Relaxed structures: Pnma BaI2(001) on R-3c Al2O3(01-12)

2 cells of BaI2(001) on 4 of Al2O3(01-12), with [110] along [01-1-1]; the film is strained by +4.8% and −1.4% in the plane and −1.4% along its normal. The learned potential PET-MAD placed the film on the substrate, for up to three pairs of terminations. DFT then relaxed up to 6 Å on each side of the interface, with the rest of the substrate held and the rest of the film rigid, and the same atoms of each slab alone.

The interface (80 Al, 16 Ba, 32 I and 120 O atoms), relaxed in r2SCAN+rVV10:
248
Lattice="0 10.229 0 -9.4981 -5.1145 0 0 0 50.4" pbc="T T F"
O -5.515 -1.54 6.563
O -6.357 1.017 6.561
O -1.608 1.017 6.561
O -5.515 3.574 6.563
O -0.766 3.575 6.563
O -6.357 6.132 6.561
O -1.608 6.132 6.561
O -0.766 8.689 6.563
Al -6.988 -2.434 6.97
Al -4.884 0.123 6.97
Al -0.135 0.123 6.97
Al -6.988 2.68 6.97
Al -2.239 2.68 6.97
Al -4.884 5.237 6.97
Al -0.135 5.237 6.97
Al -2.239 7.795 6.97
O -8.568 -3.517 7.476
O -8.053 -0.961 7.476
O -3.304 -0.961 7.476
O -8.568 1.597 7.476
O -3.819 1.597 7.476
O -8.053 4.154 7.476
O -3.304 4.154 7.476
O -3.819 6.712 7.476
Al -9.48 -2.083 8.252
Al -4.731 -2.083 8.252
Al -7.141 0.474 8.251
Al -2.392 0.474 8.251
Al -9.48 3.032 8.252
Al -4.731 3.032 8.252
Al -7.141 5.589 8.251
Al -2.392 5.589 8.251
O -6.388 -2.823 8.701
O -5.484 -0.265 8.701
O -0.735 -0.265 8.701
O -6.388 2.291 8.701
O -1.639 2.291 8.701
O -5.484 4.849 8.701
O -0.735 4.849 8.701
O -1.639 7.406 8.701
O -8.762 -1.997 9.978
O -4.013 -1.997 9.978
O -7.86 0.562 9.977
O -3.111 0.562 9.977
O -8.762 3.118 9.978
O -4.013 3.118 9.978
O -7.86 5.676 9.977
O -3.111 5.676 9.977
Al -7.122 -2.767 10.363
Al -4.75 -0.209 10.364
Al -7.122 2.348 10.363
Al -2.373 2.348 10.363
Al -4.75 4.905 10.364
Al -0.001 4.905 10.364
Al -2.373 7.463 10.363
Al -0.001 10.02 10.364
O -6.203 -1.324 11.071
O -5.669 1.233 11.071
O -0.92 1.233 11.071
O -6.203 3.791 11.071
O -1.454 3.791 11.071
O -5.669 6.348 11.071
O -0.92 6.348 11.071
O -1.454 8.905 11.071
Al -4.749 -2.439 11.779
Al -7.124 0.119 11.779
Al -2.375 0.119 11.779
Al -4.749 2.676 11.779
Al 0 2.676 11.779
Al -7.124 5.233 11.779
Al -2.375 5.233 11.779
Al 0 7.79 11.779
O -7.851 -3.206 12.134
O -8.771 -0.649 12.134
O -4.022 -0.649 12.134
O -7.851 1.909 12.134
O -3.102 1.909 12.134
O -8.771 4.466 12.134
O -4.022 4.466 12.134
O -3.102 7.023 12.134
O -5.476 -2.352 13.48
O -6.396 0.206 13.48
O -1.647 0.206 13.48
O -5.476 2.763 13.48
O -0.727 2.763 13.48
O -6.396 5.32 13.48
O -1.647 5.32 13.48
O -0.727 7.878 13.48
Al -7.124 -3.119 13.835
Al -4.749 -0.561 13.835
Al -7.124 1.996 13.835
Al -2.375 1.996 13.835
Al -4.749 4.553 13.835
Al 0 4.553 13.835
Al -2.375 7.11 13.835
Al 0 9.668 13.835
O -8.578 -4.234 14.543
O -8.044 -1.676 14.543
O -3.295 -1.676 14.543
O -8.578 0.881 14.543
O -3.829 0.881 14.543
O -8.044 3.438 14.543
O -3.295 3.438 14.543
O -3.829 5.995 14.543
Al -7.124 -0.234 15.251
Al -2.375 -0.234 15.251
Al -4.749 2.323 15.251
Al 0 2.323 15.251
Al -7.124 4.881 15.251
Al -2.375 4.881 15.251
Al -4.749 7.438 15.251
Al 0 7.438 15.251
O -5.476 -1.001 15.606
O -6.396 1.556 15.606
O -1.647 1.556 15.606
O -5.476 4.113 15.606
O -0.727 4.114 15.606
O -6.396 6.671 15.606
O -1.647 6.671 15.606
O -0.727 9.228 15.606
O -8.771 -2.704 16.952
O -7.851 -0.147 16.952
O -3.102 -0.147 16.952
O -8.771 2.411 16.952
O -4.022 2.411 16.952
O -7.851 4.968 16.952
O -3.102 4.968 16.952
O -4.022 7.525 16.952
Al -7.124 -3.471 17.307
Al -4.749 -0.914 17.307
Al -7.124 1.643 17.307
Al -2.375 1.643 17.307
Al -4.749 4.201 17.307
Al 0 4.201 17.307
Al -2.375 6.758 17.307
Al 0 9.315 17.307
O -6.205 -2.023 18.004
O -5.674 0.529 18.009
O -0.919 0.526 17.995
O -6.204 3.083 17.997
O -1.454 3.083 18.002
O -5.667 5.642 17.998
O -0.919 5.642 18.004
O -1.453 8.197 18.002
Al -9.491 -3.148 18.713
Al -7.126 -0.587 18.736
Al -2.38 -0.592 18.696
Al -4.756 1.972 18.713
Al -7.12 4.527 18.713
Al -2.372 4.521 18.72
Al -4.741 7.083 18.714
Al -0.004 7.08 18.718
O -7.846 -3.913 19.096
O -8.77 -1.357 19.111
O -4.018 -1.348 19.097
O -7.867 1.203 19.113
O -3.11 1.198 19.094
O -8.758 3.749 19.103
O -4.022 3.755 19.099
O -3.103 6.306 19.1
O -6.418 -0.502 20.428
O -1.614 -0.533 20.353
O -5.505 2.023 20.384
O -0.731 1.992 20.372
O -6.392 4.561 20.375
O -1.649 4.575 20.393
O -5.456 7.161 20.371
O -0.735 7.153 20.402
Al -7.087 -3.794 20.808
Al -9.488 -1.267 20.842
Al -4.792 -1.304 20.817
Al -7.154 1.264 20.841
Al -2.377 1.298 20.793
Al -9.456 3.837 20.815
Al -4.739 3.869 20.818
Al -2.395 6.339 20.831
O -3.326 2.704 21.538
O -8.047 -2.395 21.577
O -3.803 0.146 21.559
O -8.559 0.185 21.622
O -8.567 5.274 21.552
O -3.815 5.26 21.612
O -3.295 7.813 21.554
O -8.07 2.72 21.651
Al -2.277 -0.966 21.978
Al -4.83 1.64 22.048
Al -0.091 1.627 22.103
Al -7.017 4.258 22.135
Al -0.154 6.749 22.128
Al -2.272 4.169 22.224
Al -4.816 6.774 22.239
Al -7.032 -0.932 22.27
O -6.326 5.901 22.429
O -5.492 -1.774 22.507
O -0.762 3.271 22.469
O -1.603 5.846 22.528
O -1.598 0.696 22.551
O -6.311 0.788 22.607
O -5.56 3.288 22.559
O -0.814 8.427 22.585
I -3.075 2.921 24.795
I -7.91 5.228 24.893
I -8.197 -0.962 24.962
Ba -6.496 2.096 24.985
I -3.836 6.852 25.047
Ba -1.694 -0.342 25.137
I -0.003 7.455 26.934
I -4.655 -0.021 26.978
Ba -6.548 -2.916 27.404
Ba -2.019 4.766 27.454
I -0.678 1.366 28.052
I -5.511 3.867 28.068
I -7.808 0.017 29.718
I -3.059 7.689 29.718
Ba -4.137 0.856 30.237
Ba -8.886 3.413 30.237
I -2.258 3.864 30.747
I -7.007 6.421 30.747
I -1.255 0.412 32.212
I -6.004 2.97 32.212
Ba -8.874 -1.69 32.718
Ba -4.125 5.982 32.718
I -5.205 -0.854 33.239
I -0.456 6.818 33.239
I -2.827 2.985 34.994
I -7.576 5.542 34.994
Ba -1.751 -0.412 35.515
Ba -6.5 2.146 35.515
I -8.376 -0.864 36.022
I -3.627 6.808 36.022
I -4.633 0.03 37.486
I -9.382 2.587 37.486
Ba -6.508 -2.981 37.994
Ba -1.759 4.691 37.994
I -0.681 1.296 38.514
I -5.43 3.854 38.514
I -7.828 0.016 40.203
I -3.079 7.688 40.203
Ba -4.25 0.799 40.971
Ba -8.999 3.356 40.971
I -2.371 3.727 41.224
I -7.12 6.284 41.224
Ba -8.924 -1.663 42.963
Ba -4.175 6.008 42.963
I -1.297 0.407 43.062
I -6.046 2.964 43.062
I -5.541 -1.182 43.841
I -0.792 6.49 43.841

The strained slab of Pnma BaI2(001) alone (16 Ba and 32 I atoms), relaxed in r2SCAN+rVV10:
48
Lattice="0 10.229 0 -9.4981 -5.1145 0 0 0 33.6" pbc="T T F"
I -3.184 2.607 7.094
I -7.932 5.164 7.092
I -8.446 -0.907 7.851
I -3.695 6.764 7.852
Ba -1.819 -0.431 7.951
Ba -6.567 2.125 7.952
I -4.761 -0.139 9.707
I -0.011 7.536 9.707
Ba -6.649 -3.069 9.939
Ba -1.898 4.607 9.944
I -0.714 1.271 10.725
I -5.463 3.827 10.727
I -7.812 -0.017 12.408
I -3.063 7.655 12.408
Ba -4.141 0.822 12.927
Ba -8.89 3.379 12.927
I -2.262 3.83 13.437
I -7.011 6.387 13.437
I -1.259 0.378 14.902
I -6.008 2.935 14.902
Ba -8.878 -1.724 15.408
Ba -4.129 5.947 15.408
I -5.209 -0.888 15.929
I -0.46 6.784 15.929
I -2.831 2.951 17.683
I -7.58 5.508 17.683
Ba -1.755 -0.446 18.205
Ba -6.504 2.111 18.205
I -8.38 -0.898 18.712
I -3.631 6.773 18.712
I -4.637 -0.004 20.176
I -9.386 2.553 20.176
Ba -6.512 -3.016 20.684
Ba -1.763 4.656 20.684
I -0.685 1.262 21.204
I -5.434 3.819 21.204
I -7.832 -0.018 22.893
I -3.083 7.654 22.893
Ba -4.254 0.765 23.661
Ba -9.003 3.322 23.661
I -2.375 3.692 23.914
I -7.124 6.25 23.914
Ba -8.928 -1.698 25.653
Ba -4.179 5.974 25.653
I -1.301 0.372 25.752
I -6.05 2.929 25.752
I -5.545 -1.216 26.531
I -0.796 6.456 26.531
